Relaxed point defects in Co2ZrSn (Fm-3m)

Each is one defect in a periodic cell, named by the atoms that it adds and removes. Nearby atoms may have rearranged, and its site needn't be the most stable one. Unless it was free, the lattice is the bulk crystal's, which may come from another functional.

Cu in place of one Co atom (Co31CuSn16Zr16, net moment 34 μB), relaxed in r2SCAN:
64
Lattice="-6.2613 6.2613 -6.2613 6.2613 6.2613 -6.2613 6.2613 -6.2613 -6.2613" pbc="T T T"
Co 4.705 4.703 -17.219
Zr 3.133 6.265 -15.653
Sn 6.247 6.245 -15.633
Co 1.569 1.567 -14.078
Co 4.695 1.569 -14.081
Co 7.831 1.567 -14.087
Co 1.571 4.693 -14.081
Co 4.691 4.69 -14.078
Co 1.569 7.829 -14.087
Zr 6.267 0.003 -12.52
Sn 9.385 0.003 -12.521
Sn 6.276 3.132 -12.521
Zr 3.163 3.161 -12.549
Zr 0.005 6.266 -12.52
Sn 3.134 6.275 -12.521
Sn 0.004 9.383 -12.521
Co 1.569 -1.555 -10.956
Co 4.695 -1.558 -10.954
Co 7.831 -1.563 -10.956
Co -1.553 1.568 -10.956
Cu 1.569 1.567 -10.956
Co 4.692 1.568 -10.956
Co 7.831 1.567 -10.956
Co -1.556 4.693 -10.954
Co 1.569 4.69 -10.956
Co 4.695 4.693 -10.958
Co -1.561 7.829 -10.956
Co 1.569 7.829 -10.956
Zr 3.163 -0.026 -9.362
Sn 6.276 0.003 -9.391
Zr 6.267 3.132 -9.392
Sn 9.385 3.132 -9.391
Zr -0.024 3.161 -9.362
Sn 3.153 3.151 -9.372
Zr -3.128 6.265 -9.393
Sn 0.004 6.275 -9.391
Zr 3.133 6.266 -9.392
Zr 0.005 9.392 -9.392
Sn 3.134 9.383 -9.391
Co 4.705 -4.696 -7.82
Co 1.571 -1.558 -7.83
Co 4.691 -1.555 -7.834
Co -1.556 1.57 -7.83
Co 1.569 1.568 -7.833
Co 4.695 1.566 -7.83
Co -4.694 4.703 -7.82
Co -1.553 4.69 -7.834
Co 1.567 4.693 -7.83
Co 4.708 4.706 -7.817
Zr 3.133 -3.13 -6.259
Sn 6.247 -3.11 -6.279
Zr 0.005 0.003 -6.258
Zr -3.128 3.131 -6.259
Zr 3.133 3.132 -6.258
Sn -3.108 6.245 -6.279
Zr 6.237 6.236 -6.288
Sn 3.134 0.003 -6.249
Sn 0.004 3.133 -6.249
Co 1.569 -1.563 -4.695
Co -1.561 1.567 -4.695
Co 1.569 1.567 -4.695
Sn 0.004 0.002 -3.14
Zr 0.005 3.132 -3.131
Sn 3.134 3.132 -3.14

Cu in place of one Zr atom (Co32CuSn16Zr15, net moment 34.9 μB), relaxed in r2SCAN:
64
Lattice="-6.2613 6.2613 -6.2613 6.2613 6.2613 -6.2613 6.2613 -6.2613 -6.2613" pbc="T T T"
Co 4.778 4.776 -17.296
Sn 3.135 3.133 -15.652
Zr 6.265 3.146 -15.665
Zr 3.148 6.263 -15.665
Co 4.703 1.573 -14.092
Co 7.827 1.573 -14.093
Co 1.575 4.701 -14.092
Co 4.695 4.693 -14.084
Co 1.575 7.826 -14.092
Co 1.493 1.491 -14.011
Cu 0.006 0.004 -12.52
Sn 3.151 0.002 -12.521
Zr 6.265 0.002 -12.521
Sn 9.378 0.002 -12.521
Sn 0.004 3.15 -12.521
Zr 3.121 3.12 -12.521
Sn 6.265 3.133 -12.521
Zr 0.004 6.263 -12.521
Sn 3.134 6.263 -12.521
Sn 0.004 9.376 -12.521
Co 4.703 -1.569 -10.951
Co 7.827 -1.569 -10.95
Co 1.492 -1.488 -11.033
Co -1.486 1.491 -11.032
Co 1.494 1.492 -11.031
Co 4.703 1.573 -10.95
Co -1.567 4.701 -10.951
Co 1.575 4.701 -10.95
Co 4.694 4.693 -10.959
Co -1.567 7.826 -10.95
Co 1.575 7.826 -10.95
Co 7.827 1.573 -10.95
Sn 3.135 -3.129 -9.391
Zr 6.265 -3.142 -9.377
Sn 0.004 0.002 -9.374
Zr 3.121 0.002 -9.404
Sn 6.265 0.002 -9.391
Sn -3.127 3.133 -9.39
Zr 0.004 3.12 -9.404
Sn 3.135 3.133 -9.39
Zr 6.265 3.146 -9.377
Zr -3.14 6.263 -9.377
Sn 0.004 6.263 -9.391
Zr 3.148 6.263 -9.377
Co 1.575 -1.569 -7.822
Co 4.695 -1.56 -7.831
Co -1.567 1.573 -7.822
Co 1.575 1.573 -7.823
Co 4.694 1.564 -7.831
Co -1.559 4.693 -7.83
Co 1.566 4.692 -7.831
Co 4.777 -4.773 -7.748
Co -4.771 4.775 -7.748
Co 4.779 4.777 -7.746
Zr 3.148 -3.142 -6.26
Zr 0.004 0.002 -6.26
Sn 3.134 0.002 -6.26
Zr -3.14 3.146 -6.26
Sn 0.004 3.133 -6.26
Zr 3.148 3.146 -6.26
Co 1.575 -1.569 -4.698
Co -1.567 1.573 -4.698
Co 1.575 1.573 -4.698
Sn 0.004 0.002 -3.147

Cu in place of one Sn atom (Co32CuSn15Zr16, net moment 29.7 μB), relaxed in r2SCAN:
64
Lattice="-6.2613 6.2613 -6.2613 6.2613 6.2613 -6.2613 6.2613 -6.2613 -6.2613" pbc="T T T"
Co 1.568 1.568 -14.088
Co 4.694 1.568 -14.088
Co 1.568 4.694 -14.088
Co 4.694 4.694 -14.088
Sn 3.131 0.001 -12.522
Sn 0.001 3.131 -12.522
Zr 3.131 3.131 -12.451
Sn 6.26 3.131 -12.522
Sn 3.131 6.26 -12.522
Co 1.568 -1.565 -10.955
Co 4.694 -1.565 -10.955
Co -1.565 1.568 -10.955
Co 1.57 1.57 -10.952
Co 4.691 1.57 -10.952
Co 7.826 1.568 -10.955
Co -1.565 4.694 -10.955
Co 1.57 4.691 -10.952
Co 4.691 4.691 -10.952
Co 7.826 4.694 -10.955
Co 1.568 7.826 -10.955
Co 4.694 7.826 -10.955
Sn 0.001 0.001 -9.392
Sn 6.26 0.001 -9.392
Zr 9.392 0 -9.392
Zr 3.131 0.071 -9.392
Zr 0.071 3.131 -9.392
Cu 3.131 3.131 -9.392
Zr 6.19 3.131 -9.392
Zr 3.131 6.19 -9.392
Sn 0.001 6.26 -9.392
Sn 6.26 6.26 -9.392
Zr 0 9.392 -9.392
Co 1.568 -1.565 -7.829
Co 4.694 -1.565 -7.829
Co -1.565 1.568 -7.829
Co 1.57 1.57 -7.831
Co 4.691 1.57 -7.831
Co 7.826 1.568 -7.829
Co -1.565 4.694 -7.829
Co 1.57 4.691 -7.831
Co 4.691 4.691 -7.831
Co 7.826 4.694 -7.829
Co 1.568 7.826 -7.829
Co 4.694 7.826 -7.829
Zr 3.131 -3.131 -6.261
Zr 0 0 -6.261
Sn 3.131 0.001 -6.262
Zr 6.261 0 -6.261
Zr -3.131 3.131 -6.261
Sn 0.001 3.131 -6.262
Zr 3.131 3.131 -6.333
Sn 6.26 3.131 -6.262
Zr 0 6.261 -6.261
Sn 3.131 6.26 -6.262
Co 1.568 1.568 -4.696
Co 4.694 1.568 -4.696
Co 1.568 4.694 -4.696
Co 4.694 4.694 -4.696
Sn 3.131 -3.131 -3.131
Zr 3.131 0 -3.131
Sn -3.131 3.131 -3.131
Zr 0 3.131 -3.131
Sn 3.131 3.131 -3.131
Zr 0 0 0
